Relaxed structures from a DFT study of Co at the (10-11)[1-210] symmetric tilt grain boundary in hcp Ru

They can include metastable forms and reference structures, such as a clean host or a free molecule. Learned potentials proposed many of the starting structures, and made any amorphous part.

A slab (CoRu139, net moment 2.3 μB), relaxed in r2SCAN with the first 20 atoms held:
140
Lattice="6.7603 -4.8633 0 6.7603 4.8633 0 0 0 39.89" pbc="T T F"
Ru 7.432 -4.081 17.035
Ru 3.376 0.782 17.035
Ru 6.08 0.782 17.035
Ru 8.784 0.782 17.035
Ru 11.488 0.782 17.035
Ru 6.08 -2.662 18.92
Ru 8.784 -2.662 18.92
Ru 2.024 -0.418 18.92
Ru 4.728 -0.418 18.92
Ru 7.432 -0.418 18.92
Ru 10.136 -0.418 18.92
Ru 12.84 -0.418 18.92
Ru 4.728 2.201 18.92
Ru 7.432 2.201 18.92
Ru 10.136 2.201 18.92
Ru 7.432 -4.086 20.806
Ru 3.376 0.777 20.806
Ru 6.08 0.777 20.806
Ru 8.784 0.777 20.806
Ru 11.488 0.777 20.806
Ru 2.024 -0.717 6.503
Ru 4.728 -0.717 6.503
Ru 7.432 -0.717 6.503
Ru 10.136 -0.717 6.503
Ru 6.08 4.146 6.503
Ru 4.727 -3.374 6.782
Ru 7.431 -3.374 6.782
Ru 3.375 1.489 6.782
Ru 6.079 1.489 6.782
Ru 8.783 1.489 6.782
Ru 3.375 -1.839 8.439
Ru 6.079 -1.839 8.439
Ru 8.783 -1.839 8.439
Ru 4.727 3.024 8.439
Ru 7.431 3.024 8.439
Ru 2.022 0.398 8.764
Ru 4.726 0.398 8.764
Ru 7.43 0.398 8.764
Ru 10.134 0.398 8.764
Ru 12.838 0.398 8.764
Ru 4.727 -2.984 10.515
Ru 7.431 -2.984 10.515
Ru 3.375 1.879 10.515
Ru 6.079 1.879 10.515
Ru 8.783 1.879 10.515
Ru 3.376 -0.74 10.854
Ru 6.08 -0.74 10.854
Ru 8.784 -0.74 10.854
Ru 11.488 -0.74 10.854
Ru 7.432 4.123 10.854
Ru 6.08 -4.108 12.553
Ru 2.023 0.756 12.552
Ru 4.728 0.755 12.553
Ru 7.432 0.756 12.553
Ru 10.136 0.756 12.553
Ru 4.727 -1.864 12.903
Ru 7.432 -1.864 12.903
Ru 10.136 -1.864 12.903
Ru 6.079 2.999 12.903
Ru 8.784 2.999 12.903
Ru 0.671 -0.38 14.626
Ru 3.376 -0.38 14.626
Ru 6.08 -0.38 14.626
Ru 8.784 -0.38 14.626
Ru 11.488 -0.38 14.626
Ru 6.08 -2.996 14.941
Ru 8.784 -2.996 14.941
Ru 4.728 1.867 14.941
Ru 7.432 1.867 14.941
Ru 10.136 1.867 14.941
Ru 4.727 -1.507 16.642
Ru 7.431 -1.507 16.642
Ru 10.136 -1.507 16.642
Ru 6.079 3.356 16.642
Ru 8.784 3.356 16.642
Ru 4.727 -1.509 21.198
Ru 7.431 -1.508 21.198
Ru 10.136 -1.509 21.198
Ru 6.079 3.355 21.198
Ru 8.784 3.355 21.198
Ru 6.08 -2.999 22.896
Ru 8.785 -2.999 22.896
Ru 4.728 1.865 22.898
Ru 7.432 1.864 22.897
Ru 10.137 1.864 22.897
Ru 0.671 -0.382 23.219
Ru 3.376 -0.382 23.218
Ru 6.079 -0.382 23.218
Ru 8.785 -0.382 23.218
Ru 11.488 -0.382 23.218
Ru 4.727 -1.869 24.941
Ru 7.432 -1.869 24.936
Ru 10.137 -1.869 24.941
Ru 6.079 2.994 24.939
Ru 8.784 2.994 24.939
Ru 6.08 -4.111 25.282
Ru 7.431 0.748 25.285
Ru 2.022 0.752 25.282
Ru 4.727 0.751 25.283
Ru 10.136 0.751 25.283
Ru 3.374 -0.743 26.994
Ru 6.08 -0.741 26.989
Ru 8.783 -0.741 26.989
Ru 11.489 -0.743 26.994
Ru 7.432 4.12 26.99
Ru 4.732 -2.983 27.342
Ru 7.431 -2.991 27.334
Ru 3.37 1.881 27.342
Ru 6.081 1.875 27.334
Ru 8.782 1.875 27.334
Ru 2.023 0.382 29.036
Ru 4.729 0.378 29.034
Ru 10.135 0.379 29.034
Ru 12.84 0.382 29.036
Ru 7.431 0.388 29.052
Ru 3.373 -1.862 29.376
Ru 6.081 -1.856 29.382
Ru 8.781 -1.856 29.382
Ru 4.728 3.001 29.376
Ru 7.431 2.998 29.381
Ru 4.727 -3.341 31.123
Ru 7.431 -3.337 31.127
Ru 3.374 1.523 31.123
Ru 6.094 1.515 31.114
Ru 8.767 1.514 31.114
Ru 4.726 -0.717 31.439
Co 7.431 -0.73 31.417
Ru 10.136 -0.717 31.439
Ru 2.036 -0.721 31.451
Ru 6.066 4.143 31.451
Ru 3.367 -2.256 33.103
Ru 6.088 -2.245 33.08
Ru 8.774 -2.245 33.08
Ru 4.734 2.607 33.103
Ru 7.431 2.618 33.087
Ru 0.671 0.413 33.381
Ru 3.381 0.411 33.386
Ru 6.108 0.373 33.356
Ru 8.757 0.374 33.356
Ru 11.483 0.412 33.386
